Relaxed crystal structures

PtAl2I8 (C2/m), relaxed in r2SCAN+rVV10:
{"group": "C2/m", "cell": {"a": 13.727, "b": 8.349, "c": 7.637, "beta": 95.32}, "sites": [["Pt", "2a", 0, 0, 0], ["Al", "4i", 0.2107, 0, 0.3368], ["I", "4i", 0.162, 0, 0.6444], ["I", "4i", 0.3898, 0, 0.3128], ["I", "8j", 0.117, 0.2215, 0.1447]]}

PtI3 (C2/c), relaxed in r2SCAN+rVV10:
{"group": "C2/c", "cell": {"a": 6.737, "b": 12.034, "c": 13.333, "beta": 100.94}, "sites": [["Pt", "4e", 0, 0.095, 0.25], ["Pt", "4d", 0.25, 0.25, 0.5], ["I", "8f", 0.8925, 0.254, 0.3791], ["I", "8f", 0.3557, 0.0992, 0.3771], ["I", "8f", 0.1314, 0.9348, 0.1382]]}

PdPtI4 (C2/c), relaxed in r2SCAN+rVV10:
{"group": "I2/a", "cell": {"a": 7.363, "b": 13.945, "c": 7.442, "beta": 88.71}, "sites": [["Pt", "4a", 0, 0, 0], ["Pd", "4d", 0.25, 0.25, 0.25], ["I", "8f", 0.9479, 0.1627, 0.1693], ["I", "8f", 0.4252, 0.4129, 0.802]]}

PtI2 (P42/m), relaxed in r2SCAN+rVV10:
{"group": "P4_2/m", "cell": {"a": 7.322, "c": 7.674}, "sites": [["Pt", "2e", 0, 0, 0.25], ["Pt", "2c", 0, 0.5, 0], ["I", "8k", 0.3138, 0.1701, 0.2569]]}

PtI2 (P-1), relaxed in r2SCAN+rVV10:
{"group": "P-1", "cell": {"a": 7.347, "b": 7.201, "c": 7.51, "alpha": 84.72, "beta": 94.91, "gamma": 90.52}, "sites": [["Pt", "2i", 0.9792, 0.9526, 0.2612], ["Pt", "1c", 0, 0.5, 0], ["Pt", "1f", 0.5, 0, 0.5], ["I", "2i", 0.2901, 0.1169, 0.2113], ["I", "2i", 0.6698, 0.7781, 0.3123], ["I", "2i", 0.7988, 0.2673, 0.1918], ["I", "2i", 0.1421, 0.6286, 0.2966]]}
